Relaxed structures from a DFT study of these cases:
- dichlorobis(cyclopentadienyl)hafnium adsorbed on a full inhibitor layer of (dimethylamino)trimethylsilane (bound by SiMe3(NMe2) + H* → SiC3H9* + C2H7N; 2.8 per nm²) on amorphous SiO2 with 4.1 OH per nm²
- the reaction O-[C3H9Si]* + HfCp2Cl2 → O-Hf(C5H5)2Cl* + [C3H9Si]Cl (HfCp2Cl2 = dichlorobis(cyclopentadienyl)hafnium) at a full inhibitor layer of (dimethylamino)trimethylsilane (bound by SiMe3(NMe2) + H* → SiC3H9* + C2H7N; 2.8 per nm²) on amorphous SiO2 with 4.1 OH per nm²
- the reaction O-H* + HfCp2Cl2 → O-Hf(C5H5)2Cl* + HCl (HfCp2Cl2 = dichlorobis(cyclopentadienyl)hafnium) at a full inhibitor layer of (dimethylamino)trimethylsilane (bound by SiMe3(NMe2) + H* → SiC3H9* + C2H7N; 2.8 per nm²) on amorphous SiO2 with 4.1 OH per nm²
- the reaction O-H* + HfCp2Cl2 → O-Hf(C5H5)Cl2* + CpH (HfCp2Cl2 = dichlorobis(cyclopentadienyl)hafnium) at a full inhibitor layer of (dimethylamino)trimethylsilane (bound by SiMe3(NMe2) + H* → SiC3H9* + C2H7N; 2.8 per nm²) on amorphous SiO2 with 4.1 OH per nm²
- dichlorobis(cyclopentadienyl)hafnium adsorbed on a full inhibitor layer of (dimethylamino)trimethylsilane (bound by SiMe3(NMe2) + H* → SiC3H9* + C2H7N; 2.8 per nm²), less one molecule per cell, on amorphous SiO2 with 4.1 OH per nm²
- the reaction O-H* + HfCp2Cl2 → O-Hf(C5H5)2Cl* + HCl (HfCp2Cl2 = dichlorobis(cyclopentadienyl)hafnium) at a full inhibitor layer of (dimethylamino)trimethylsilane (bound by SiMe3(NMe2) + H* → SiC3H9* + C2H7N; 2.8 per nm²), less one molecule per cell, on amorphous SiO2 with 4.1 OH per nm²
- the reaction O-H* + HfCp2Cl2 → O-Hf(C5H5)Cl2* + CpH (HfCp2Cl2 = dichlorobis(cyclopentadienyl)hafnium) at a full inhibitor layer of (dimethylamino)trimethylsilane (bound by SiMe3(NMe2) + H* → SiC3H9* + C2H7N; 2.8 per nm²), less one molecule per cell, on amorphous SiO2 with 4.1 OH per nm²
- the reaction O-[C3H9Si]* + HfCp2Cl2 → O-Hf(C5H5)2Cl* + [C3H9Si]Cl (HfCp2Cl2 = dichlorobis(cyclopentadienyl)hafnium) at a full inhibitor layer of (dimethylamino)trimethylsilane (bound by SiMe3(NMe2) + H* → SiC3H9* + C2H7N; 2.8 per nm²), less one molecule per cell, on amorphous SiO2 with 4.1 OH per nm²

They can include metastable forms and reference structures, such as a clean host or a free molecule. Learned potentials proposed many of the starting structures, and made any amorphous part.

A slab (C22Cl2H54HfO60Si33), relaxed in r2SCAN+rVV10 with the first 34 atoms held:
172
Lattice="12.0481 0 0 -0.1842 12.0409 0 0 0 30" pbc="T T F"
H 6.495 8.504 6
H 1.397 2.37 6.221
H 5.891 4.253 6.189
H 11.44 11.547 6.236
O 0.269 11.591 6.618
O 0.771 2.226 6.933
O 8.161 3.645 7.092
H 10.633 4.226 7.212
Si 6.606 3.958 7.436
Si 6.571 8.685 7.449
Si 0.771 0.764 7.654
O 7.192 10.182 7.744
H 2.94 4.14 7.884
Si 9.444 3.98 8.027
O 5.941 2.668 8.148
O 7.549 7.546 8.092
O 5.076 8.57 8.086
O 2.237 0.405 8.21
O 6.488 5.182 8.481
O 9.145 0.083 8.704
O 11.695 0.874 8.784
O 9.067 5.368 8.81
O 3.884 10.753 8.875
O 9.703 2.679 8.951
Si 7.654 6.183 8.968
Si 7.948 10.878 9.001
Si 3.326 0.06 9.346
Si 10.2 1.178 9.301
Si 4.285 9.267 9.312
O 8.806 9.659 9.647
O 2.968 8.441 9.835
O 6.863 11.426 10.101
O 5.329 9.28 10.562
O 2.308 11.819 10.685
Si 3.006 4.3 9.327
O 3.005 5.895 9.463
O 4.467 1.165 9.662
Si 5.352 2.52 9.653
O 4.372 3.748 9.987
O 1.797 3.589 10.141
O 7.301 6.449 10.518
Si 2.842 7.021 10.579
O 6.544 2.645 10.745
O 10.334 1.1 10.909
Si 9.214 9.498 11.218
O 1.397 6.771 11.283
O 10.684 10.042 11.549
O 11.747 3.259 11.558
O 4.136 7.031 11.577
O 9.043 3.196 11.729
Si 1.314 3.308 11.664
O 9.023 7.975 11.694
Si 7.11 11.49 11.719
Si 10.446 2.377 11.916
Si 7.69 7.086 11.937
Si 4.982 8.392 11.908
Si 7.6 2.479 11.953
Si 2.001 0.285 12.134
O 7.898 0.895 12.066
O 8.197 10.38 12.096
O 1.992 1.921 12.208
O 0.306 11.859 12.39
O 6.426 7.969 12.511
O 1.729 4.565 12.633
Si 1.176 6.1 12.757
O 5.911 11.241 12.782
O 4.021 9.25 12.87
Si 11.38 10.67 12.87
O 8.017 5.987 13.058
O 2.739 11.584 13.248
O 10.664 1.894 13.431
O 7.05 2.908 13.415
O 11.739 6.058 13.415
O 0.218 9.435 13.442
O 1.935 7.198 13.693
O 10.324 11.36 13.917
Si 3.378 10.262 13.951
Si 1.151 8.475 14.365
Si 5.917 11.368 14.426
Si 10.166 0.816 14.527
H 4.243 3.615 14.525
Si 8.343 6.254 14.635
H 1.474 2.2 14.694
H 5.171 5.114 14.664
O 9.74 7.082 14.748
O 6.039 0.898 14.783
O 8.611 1.19 14.827
Si 7.211 2.003 14.766
H 6.749 7.813 14.759
Si 11.25 6.541 14.914
O 2.348 9.42 14.877
O 4.525 10.749 14.958
C 4.573 4.39 15.222
O 7.12 10.599 15.156
H 1.111 11.454 15.179
O 7.133 7.112 15.297
O 8.614 4.911 15.449
O 0.137 7.795 15.427
H 3.679 4.908 15.583
C 1.265 2.511 15.721
H 0.674 3.427 15.669
H 7.935 4.254 15.69
O 10.914 1.01 15.93
O 6.945 2.983 16.027
O 11.39 5.355 15.98
H 2.225 2.743 16.184
H 9.451 8.96 16.238
C 1.039 11.574 16.258
H 9.956 10.629 16.519
Si 0.38 1.135 16.599
Si 5.53 3.678 16.649
H 0.478 10.719 16.644
H 2.052 11.533 16.666
Si 7.517 10.423 16.784
H 4.289 1.54 16.923
C 9.277 9.843 16.854
H 6.31 8.263 17.116
H 10.095 2.922 17.294
H 8.296 0.742 17.397
H 6.645 5.79 17.362
H 2.875 9.258 17.497
H 5.303 9.675 17.508
H 6.555 0.442 17.561
C 4.575 2.379 17.561
Si 11.106 5.192 17.613
C 6.308 9.251 17.574
C 7.547 0.004 17.689
H 8.918 4.117 17.819
C 6.079 4.991 17.843
H 9.335 6.913 17.813
H 9.532 9.595 17.888
H 3.662 2.81 17.983
C 9.944 3.778 17.954
H 1.239 4.066 17.999
H 10.935 7.629 18.048
H 1.37 5.82 18.156
H 5.192 5.439 18.299
C 10.32 6.753 18.258
C 0.257 1.319 18.447
H 5.154 1.981 18.397
C 0.739 4.956 18.383
C 2.548 8.725 18.377
H 6.682 4.565 18.649
H 6.54 9.143 18.638
H 0.472 9.485 18.661
H 1.268 1.181 18.843
H 11.922 2.272 18.802
H 7.482 11.846 18.759
H 11.676 0.522 18.855
H 10.047 3.434 18.987
H 4.347 7.564 18.951
C 1.282 8.857 18.999
C 3.317 7.825 19.136
Cl 3.62 11.549 19.195
H 10.183 6.684 19.342
H 0.68 4.865 19.471
C 1.258 7.993 20.121
C 2.522 7.376 20.225
Hf 2.899 9.789 20.651
H 0.42 7.846 20.782
H 1.684 0.562 21.026
H 2.834 6.684 20.993
H -0.107 10.478 21.246
Cl 5.053 9.118 21.472
C 1.671 11.746 21.656
C 0.833 10.617 21.757
C 2.803 11.53 22.476
H 3.836 0.15 22.573
C 1.442 9.703 22.661
H 1.044 8.749 22.967
C 2.648 10.279 23.111
H 3.356 9.818 23.78

A slab (C22Cl2H54HfO60Si33), relaxed in r2SCAN+rVV10 with the first 34 atoms held:
172
Lattice="12.0481 0 0 -0.1842 12.0409 0 0 0 30" pbc="T T F"
H 6.495 8.504 6
H 1.397 2.37 6.221
H 5.891 4.253 6.189
H 11.44 11.547 6.236
O 0.269 11.591 6.618
O 0.771 2.226 6.933
O 8.161 3.645 7.092
H 10.633 4.226 7.212
Si 6.606 3.958 7.436
Si 6.571 8.685 7.449
Si 0.771 0.764 7.654
O 7.192 10.182 7.744
H 2.94 4.14 7.884
Si 9.444 3.98 8.027
O 5.941 2.668 8.148
O 7.549 7.546 8.092
O 5.076 8.57 8.086
O 2.237 0.405 8.21
O 6.488 5.182 8.481
O 9.145 0.083 8.704
O 11.695 0.874 8.784
O 9.067 5.368 8.81
O 3.884 10.753 8.875
O 9.703 2.679 8.951
Si 7.654 6.183 8.968
Si 7.948 10.878 9.001
Si 3.326 0.06 9.346
Si 10.2 1.178 9.301
Si 4.285 9.267 9.312
O 8.806 9.659 9.647
O 2.968 8.441 9.835
O 6.863 11.426 10.101
O 5.329 9.28 10.562
O 2.308 11.819 10.685
Si 3.011 4.297 9.328
O 3.03 5.894 9.452
O 4.472 1.161 9.662
Si 5.358 2.516 9.657
O 4.375 3.741 9.991
O 1.798 3.598 10.147
O 7.292 6.453 10.514
Si 2.855 7.017 10.568
O 6.548 2.64 10.757
O 10.336 1.099 10.909
Si 9.205 9.49 11.217
O 1.41 6.763 11.262
O 10.676 10.038 11.529
O 11.749 3.255 11.571
O 4.141 7.032 11.576
Si 1.317 3.309 11.67
O 9.015 7.968 11.698
Si 7.105 11.485 11.719
O 9.049 3.183 11.755
Si 10.455 2.363 11.932
Si 7.683 7.079 11.937
Si 4.978 8.396 11.913
Si 7.603 2.468 11.969
Si 1.994 0.286 12.129
O 7.899 0.884 12.075
O 8.184 10.368 12.098
O 1.989 1.919 12.21
O 0.302 11.847 12.376
O 6.42 7.963 12.52
O 1.741 4.567 12.636
Si 1.189 6.104 12.737
Si 11.379 10.655 12.849
O 5.893 11.244 12.773
O 4.012 9.244 12.884
O 8.005 5.962 13.043
O 2.732 11.587 13.239
O 10.685 1.867 13.443
O 7.061 2.888 13.438
O 11.738 6.073 13.352
O 0.204 9.409 13.413
O 1.943 7.205 13.679
O 10.327 11.329 13.906
Si 3.356 10.269 13.952
Si 1.138 8.469 14.352
Si 5.898 11.357 14.416
Si 10.194 0.782 14.537
Si 8.341 6.207 14.623
H 5.001 4.886 14.74
O 9.742 7.024 14.735
H 6.706 7.709 14.691
O 6.058 0.878 14.806
H 1.686 1.162 14.825
O 8.64 1.166 14.838
Si 7.238 1.975 14.783
H 4.127 3.348 14.769
Si 11.26 6.5 14.869
O 2.299 9.46 14.88
O 4.502 10.758 14.958
O 7.09 10.557 15.13
O 7.131 7.073 15.278
C 4.483 4.176 15.389
O 8.617 4.867 15.439
O 0.131 7.76 15.4
H 7.94 4.218 15.704
H 3.602 4.681 15.798
O 10.952 0.925 15.938
C 1.673 1.464 15.873
H 1.548 2.55 15.89
O 11.451 5.278 15.883
H 0.004 10.307 15.964
O 6.986 2.938 16.062
H 2.649 1.22 16.295
H 9.223 8.641 16.299
H 9.857 10.278 16.287
Si 7.466 10.319 16.746
Si 0.301 0.609 16.788
Si 5.586 3.58 16.762
C 9.163 9.608 16.793
C 0.336 10.809 16.87
H 6.092 8.26 16.985
H 1.381 10.563 17.052
H 4.624 1.349 17.232
H 8.364 0.607 17.329
H 10.278 2.823 17.285
H 6.543 5.821 17.302
Si 11.275 5.1 17.529
C 6.189 9.205 17.518
H 2.697 8.786 17.597
H 5.216 9.7 17.559
H 6.65 0.353 17.702
H 1.441 3.992 17.702
H 11.789 10.411 17.694
C 7.45 11.924 17.696
C 4.776 2.272 17.793
H 9.092 4.034 17.757
H 9.499 9.493 17.826
C 10.117 3.699 17.914
C 6.15 4.97 17.86
H 9.48 6.745 17.949
H 11.048 7.553 17.873
H 1.561 5.732 17.978
H 3.796 2.611 18.14
C 0.956 4.845 18.182
C 10.533 6.661 18.231
H 5.291 5.312 18.445
C 0.143 1.191 18.546
H 6.496 8.979 18.545
H 6.913 4.627 18.564
C 2.582 8.303 18.555
H 5.371 2.029 18.676
H 0.256 2.264 18.679
H 7.713 11.702 18.736
H 4.607 7.466 18.913
Cl 3.325 11.325 18.94
H 11.225 0.894 18.964
H 10.218 3.39 18.958
H 0.921 0.691 19.13
H 0.488 8.789 19.118
H 0.97 4.676 19.262
H 10.586 6.655 19.324
C 3.596 7.613 19.258
C 1.419 8.299 19.351
H 6.029 10.735 20.226
C 3.039 7.142 20.475
C 1.699 7.573 20.536
Hf 3.114 9.63 20.628
H 5.873 8.182 21.031
C 5.47 10.367 21.072
H 3.556 6.565 21.226
H 1.013 7.413 21.354
C 5.37 9.023 21.482
Cl 1.164 10.521 21.706
H 4.666 0.17 21.836
C 4.652 11.15 21.925
C 4.481 8.97 22.591
C 4.062 10.29 22.872
H 4.201 8.086 23.141
H 3.362 10.579 23.638

A slab (C22Cl2H54HfO60Si33), relaxed in r2SCAN+rVV10 with the first 34 atoms held:
172
Lattice="12.0481 0 0 -0.1842 12.0409 0 0 0 30" pbc="T T F"
H 6.495 8.504 6
H 1.397 2.37 6.221
H 5.891 4.253 6.189
H 11.44 11.547 6.236
O 0.269 11.591 6.618
O 0.771 2.226 6.933
O 8.161 3.645 7.092
H 10.633 4.226 7.212
Si 6.606 3.958 7.436
Si 6.571 8.685 7.449
Si 0.771 0.764 7.654
O 7.192 10.182 7.744
H 2.94 4.14 7.884
Si 9.444 3.98 8.027
O 5.941 2.668 8.148
O 7.549 7.546 8.092
O 5.076 8.57 8.086
O 2.237 0.405 8.21
O 6.488 5.182 8.481
O 9.145 0.083 8.704
O 11.695 0.874 8.784
O 9.067 5.368 8.81
O 3.884 10.753 8.875
O 9.703 2.679 8.951
Si 7.654 6.183 8.968
Si 7.948 10.878 9.001
Si 3.326 0.06 9.346
Si 10.2 1.178 9.301
Si 4.285 9.267 9.312
O 8.806 9.659 9.647
O 2.968 8.441 9.835
O 6.863 11.426 10.101
O 5.329 9.28 10.562
O 2.308 11.819 10.685
Si 3.011 4.297 9.328
O 3.027 5.894 9.452
O 4.472 1.161 9.663
Si 5.358 2.516 9.658
O 4.375 3.741 9.993
O 1.798 3.597 10.147
O 7.29 6.456 10.513
Si 2.856 7.017 10.569
O 6.547 2.642 10.76
O 10.335 1.098 10.909
Si 9.207 9.489 11.217
O 1.412 6.764 11.266
O 10.679 10.036 11.525
O 11.749 3.255 11.572
O 4.143 7.03 11.575
Si 1.317 3.308 11.672
O 9.016 7.968 11.7
Si 7.105 11.484 11.72
O 9.049 3.183 11.761
Si 10.454 2.362 11.933
Si 7.682 7.079 11.938
Si 4.978 8.396 11.913
Si 7.602 2.469 11.972
Si 1.995 0.287 12.13
O 7.897 0.884 12.076
O 8.187 10.369 12.098
O 1.991 1.92 12.213
O 0.303 11.848 12.375
O 6.419 7.963 12.523
O 1.741 4.565 12.638
Si 1.191 6.103 12.74
Si 11.383 10.653 12.845
O 5.894 11.239 12.773
O 4.008 9.243 12.88
O 8.002 5.957 13.038
O 2.733 11.589 13.244
O 10.689 1.864 13.442
O 7.057 2.885 13.442
O 11.74 6.071 13.354
O 0.211 9.409 13.407
O 1.945 7.201 13.685
O 10.329 11.324 13.903
Si 3.357 10.267 13.952
Si 1.14 8.469 14.352
Si 5.903 11.35 14.417
Si 10.197 0.777 14.534
Si 8.343 6.186 14.619
O 9.738 7.013 14.734
H 6.691 7.669 14.711
O 6.059 0.872 14.81
O 8.642 1.159 14.834
Si 7.239 1.968 14.785
H 4.127 3.309 14.833
H 4.954 4.874 14.823
Si 11.26 6.5 14.87
O 2.301 9.458 14.881
H 1.89 1.063 14.964
O 4.507 10.748 14.958
O 7.1 10.554 15.126
O 7.126 7.033 15.291
O 8.632 4.836 15.415
O 0.124 7.767 15.396
C 4.466 4.135 15.464
H 7.953 4.202 15.707
H 1.42 2.56 15.766
O 10.955 0.919 15.934
C 1.674 1.51 15.936
H 3.578 4.604 15.897
O 11.46 5.282 15.888
H 0.054 10.328 15.966
O 6.998 2.922 16.071
H 9.875 10.202 16.238
H 9.201 8.584 16.325
H 2.592 1.467 16.524
Si 7.49 10.316 16.74
Si 0.293 0.622 16.808
Si 5.609 3.547 16.808
C 9.173 9.57 16.781
C 0.357 10.826 16.885
H 6.076 8.286 16.988
H 1.401 10.591 17.09
H 8.47 0.572 17.334
H 4.646 1.315 17.303
H 10.251 2.839 17.273
H 6.567 5.791 17.333
Si 11.294 5.094 17.534
C 6.197 9.227 17.523
H 2.781 8.833 17.609
H 5.234 9.74 17.576
H 6.737 0.396 17.658
H 1.445 3.952 17.669
H 11.794 10.413 17.69
C 7.515 11.924 17.684
H 9.093 4.072 17.756
H 9.523 9.485 17.813
C 4.839 2.232 17.862
C 10.109 3.712 17.91
C 6.182 4.94 17.897
H 11.107 7.548 17.902
H 1.59 5.685 17.989
H 9.527 6.761 17.988
C 0.974 4.8 18.172
H 3.883 2.581 18.263
C 10.582 6.66 18.257
H 5.326 5.281 18.486
C 2.64 8.309 18.541
H 6.509 8.992 18.546
C 0.091 1.19 18.565
H 6.95 4.601 18.596
H 5.474 1.976 18.713
H 0.194 2.263 18.709
H 7.735 11.697 18.732
H 4.638 7.405 18.885
H 11.166 0.884 18.959
H 10.202 3.392 18.951
H 0.553 8.826 19.099
Cl 3.308 11.323 19.085
H 0.861 0.692 19.162
H 0.987 4.604 19.247
C 3.627 7.564 19.225
H 10.647 6.642 19.348
C 1.466 8.298 19.321
H 6.051 10.703 20.267
C 3.043 7.055 20.415
C 1.711 7.512 20.474
Hf 3.169 9.53 20.68
H 5.963 8.102 20.916
H 3.533 6.427 21.143
C 5.524 10.273 21.104
H 1.01 7.333 21.274
C 5.457 8.904 21.431
Cl 1.248 10.342 21.867
H 4.711 0.006 22.009
C 4.719 10.986 22.027
C 4.604 8.766 22.559
C 4.172 10.058 22.935
H 4.356 7.845 23.063
H 3.49 10.286 23.738

A slab (C12H44O60Si33), relaxed in r2SCAN+rVV10 with the first 34 atoms held:
149
Lattice="12.0481 0 0 -0.1842 12.0409 0 0 0 27.5" pbc="T T F"
H 6.495 8.504 6
H 1.397 2.37 6.221
H 5.891 4.253 6.189
H 11.44 11.547 6.235
O 0.269 11.591 6.618
O 0.771 2.226 6.933
O 8.161 3.645 7.092
H 10.633 4.226 7.212
Si 6.606 3.958 7.436
Si 6.571 8.685 7.449
Si 0.771 0.764 7.654
O 7.192 10.182 7.743
H 2.94 4.14 7.884
Si 9.444 3.98 8.027
O 5.941 2.668 8.148
O 7.549 7.546 8.092
O 5.076 8.57 8.086
O 2.237 0.405 8.21
O 6.488 5.182 8.481
O 9.145 0.083 8.704
O 11.695 0.874 8.784
O 9.067 5.368 8.81
O 3.884 10.753 8.875
O 9.703 2.679 8.951
Si 7.654 6.183 8.968
Si 7.948 10.878 9
Si 3.326 0.06 9.347
Si 10.2 1.178 9.301
Si 4.285 9.267 9.312
O 8.806 9.659 9.647
O 2.968 8.441 9.835
O 6.863 11.426 10.101
O 5.329 9.28 10.562
O 2.308 11.819 10.685
Si 3.008 4.298 9.328
O 3.025 5.895 9.454
O 4.472 1.161 9.662
Si 5.357 2.517 9.658
O 4.372 3.741 9.99
O 1.794 3.605 10.15
O 7.296 6.457 10.514
Si 2.856 7.018 10.571
O 6.546 2.644 10.76
O 10.334 1.097 10.909
Si 9.209 9.49 11.215
O 1.413 6.767 11.271
O 10.681 10.044 11.509
O 11.747 3.251 11.58
O 4.143 7.03 11.576
Si 1.315 3.313 11.675
O 9.019 7.971 11.703
Si 7.107 11.481 11.719
O 9.048 3.179 11.767
Si 10.453 2.357 11.939
Si 7.685 7.08 11.94
Si 4.98 8.395 11.913
Si 7.599 2.468 11.974
Si 1.998 0.294 12.127
O 7.892 0.883 12.075
O 8.194 10.372 12.097
O 1.996 1.927 12.211
O 0.304 11.86 12.374
O 6.421 7.963 12.523
O 1.734 4.569 12.644
Si 1.187 6.108 12.745
Si 11.387 10.657 12.83
O 5.901 11.225 12.773
O 4.006 9.242 12.877
O 8.005 5.956 13.039
O 2.741 11.599 13.236
O 10.688 1.853 13.447
O 7.055 2.882 13.445
O 11.734 6.084 13.358
O 0.222 9.412 13.372
O 1.943 7.205 13.692
Si 3.359 10.272 13.944
O 10.333 11.312 13.898
Si 1.139 8.484 14.338
Si 5.91 11.338 14.417
Si 10.189 0.761 14.532
Si 8.341 6.16 14.624
O 9.727 7 14.747
H 6.683 7.635 14.75
O 6.059 0.861 14.8
O 8.636 1.147 14.827
Si 7.237 1.96 14.784
H 4.127 3.175 14.788
H 4.916 4.758 14.772
Si 11.259 6.525 14.873
O 2.289 9.482 14.87
H 1.888 0.947 14.954
O 4.508 10.748 14.953
O 7.1 10.542 15.137
O 7.116 6.982 15.311
C 4.43 4.018 15.414
O 8.644 4.799 15.399
O 0.106 7.809 15.38
H 1.321 2.489 15.59
H 7.962 4.185 15.724
H 3.52 4.473 15.815
O 10.931 0.889 15.944
C 1.634 1.479 15.872
O 11.506 5.331 15.909
H 0.047 10.295 16.041
O 6.986 2.902 16.078
H 9.805 9.92 16.19
H 2.55 1.558 16.459
H 9.005 8.395 16.528
Si 0.278 0.611 16.801
Si 5.565 3.488 16.788
C 9.078 9.432 16.842
Si 7.449 10.295 16.763
C 0.35 10.818 16.947
H 5.922 8.352 17.027
H 1.394 10.57 17.146
H 4.628 1.235 17.278
H 6.534 5.719 17.286
H 8.643 0.459 17.355
H 10.225 3.022 17.382
H 6.888 0.507 17.542
H 1.554 3.816 17.487
C 6.068 9.309 17.53
H 5.125 9.859 17.504
Si 11.497 5.159 17.562
C 7.587 11.922 17.665
C 4.814 2.151 17.843
H 1.859 5.527 17.796
H 11.791 10.415 17.76
H 9.217 4.376 17.878
C 6.083 4.91 17.862
H 9.47 9.459 17.862
C 10.195 3.911 18.013
C 1.194 4.691 18.033
H 11.723 7.591 18.06
H 3.859 2.501 18.245
H 10.041 7.065 18.177
H 5.208 5.319 18.376
C 11.073 6.776 18.385
C 0.098 1.24 18.543
H 0.157 2.319 18.646
H 6.793 4.585 18.626
H 6.304 9.099 18.577
H 5.458 1.907 18.691
H 7.688 11.711 18.734
H 11.197 0.908 18.972
H 0.9 0.799 19.143
H 10.279 3.598 19.056
H 1.288 4.486 19.102
H 11.172 6.673 19.469

A slab (C12H44O60Si33), relaxed in r2SCAN+rVV10 with the first 34 atoms held:
149
Lattice="12.0481 0 0 -0.1842 12.0409 0 0 0 27.5" pbc="T T F"
H 6.495 8.504 6
H 1.397 2.37 6.221
H 5.891 4.253 6.189
H 11.44 11.547 6.235
O 0.269 11.591 6.618
O 0.771 2.226 6.933
O 8.161 3.645 7.092
H 10.633 4.226 7.212
Si 6.606 3.958 7.436
Si 6.571 8.685 7.449
Si 0.771 0.764 7.654
O 7.192 10.182 7.743
H 2.94 4.14 7.884
Si 9.444 3.98 8.027
O 5.941 2.668 8.148
O 7.549 7.546 8.092
O 5.076 8.57 8.086
O 2.237 0.405 8.21
O 6.488 5.182 8.481
O 9.145 0.083 8.704
O 11.695 0.874 8.784
O 9.067 5.368 8.81
O 3.884 10.753 8.875
O 9.703 2.679 8.951
Si 7.654 6.183 8.968
Si 7.948 10.878 9
Si 3.326 0.06 9.347
Si 10.2 1.178 9.301
Si 4.285 9.267 9.312
O 8.806 9.659 9.647
O 2.968 8.441 9.835
O 6.863 11.426 10.101
O 5.329 9.28 10.562
O 2.308 11.819 10.685
Si 3.013 4.305 9.331
O 3.04 5.9 9.465
O 4.475 1.159 9.663
Si 5.363 2.514 9.666
O 4.372 3.737 9.991
O 1.79 3.639 10.163
O 7.27 6.472 10.503
Si 2.859 7.024 10.579
O 6.529 2.636 10.801
O 10.317 1.079 10.906
Si 9.217 9.467 11.203
O 1.415 6.793 11.277
O 10.701 10.009 11.444
O 11.726 3.238 11.555
O 4.135 7.043 11.596
Si 1.288 3.332 11.676
O 9.008 7.952 11.7
Si 7.119 11.452 11.722
O 9.043 3.154 11.789
Si 10.45 2.331 11.939
Si 7.663 7.076 11.934
Si 4.969 8.412 11.922
Si 7.598 2.438 12.005
Si 1.99 0.325 12.114
O 7.891 0.855 12.081
O 8.225 10.362 12.095
O 1.996 1.958 12.211
O 0.28 11.912 12.284
O 6.409 7.97 12.532
O 1.641 4.591 12.669
Si 1.121 6.14 12.737
Si 11.444 10.646 12.727
O 5.94 11.166 12.803
O 3.974 9.264 12.869
O 7.957 5.914 12.999
O 0.391 9.447 13.165
O 11.636 6.214 13.263
O 2.697 11.629 13.251
O 10.723 1.808 13.433
O 7.117 2.798 13.515
O 1.89 7.175 13.747
O 10.408 11.224 13.85
Si 3.327 10.3 13.94
Si 1.126 8.53 14.276
Si 5.937 11.244 14.45
Si 10.306 0.669 14.505
Si 8.277 6.105 14.591
O 9.591 7.062 14.687
H 6.524 7.448 14.726
O 8.754 1.011 14.849
Si 7.366 1.846 14.827
Si 11.146 6.676 14.773
O 6.185 0.755 14.876
H 5.275 4.751 14.924
O 2.267 9.495 14.879
O 4.481 10.762 14.943
H 4.264 3.298 14.999
O -0.061 8.012 15.237
O 7.036 10.34 15.205
O 8.71 4.77 15.344
O 6.968 6.791 15.274
H 1.816 3.807 15.553
C 4.72 4.093 15.596
H 8.101 4.101 15.701
O 11.167 0.789 15.846
H 2.057 0.917 15.79
O 11.474 5.541 15.836
H 3.915 4.682 16.042
O 7.198 2.775 16.143
H 0.488 2.848 16.182
H 2.049 11.324 16.446
C 1.251 3.576 16.46
H 2.318 6.644 16.526
H 9.323 8.807 16.509
H 11.386 9.866 16.591
C 1.851 0.283 16.654
Si 5.836 3.413 16.915
Si 7.207 10.069 16.861
H 5.186 8.646 17.033
Si 0.039 0.208 17.101
Si 0.43 5.12 17.075
H 8.04 7.767 17.126
H 4.741 1.218 17.246
H 1.937 3.113 17.171
C 8.478 8.761 17.194
H 8.709 12.004 17.309
C 1.697 6.449 17.405
H 7.209 0.426 17.518
H 2.426 0.681 17.493
H 6.81 5.614 17.48
H 4.807 10.298 17.525
C 11.45 10.492 17.482
C 5.571 9.52 17.566
H 1.231 7.391 17.701
C 7.741 11.66 17.675
C 5.014 2.058 17.888
C 6.475 4.741 18.043
H 10.499 10.427 18.009
H 0.17 10.057 18.129
H 2.364 6.137 18.214
H 8.858 8.897 18.21
H 4.098 2.441 18.346
H 10.59 4.176 18.354
H 0.023 2.252 18.538
C 11.7 1.231 18.606
H 7.308 4.379 18.65
C 11.391 4.888 18.566
H 5.711 9.232 18.612
H 5.654 1.689 18.692
H 5.684 5.07 18.723
H 10.621 1.275 18.778
H 10.926 5.843 18.826
H 7.827 11.499 18.754
H 11.941 4.535 19.441
H 0.107 0.766 19.485
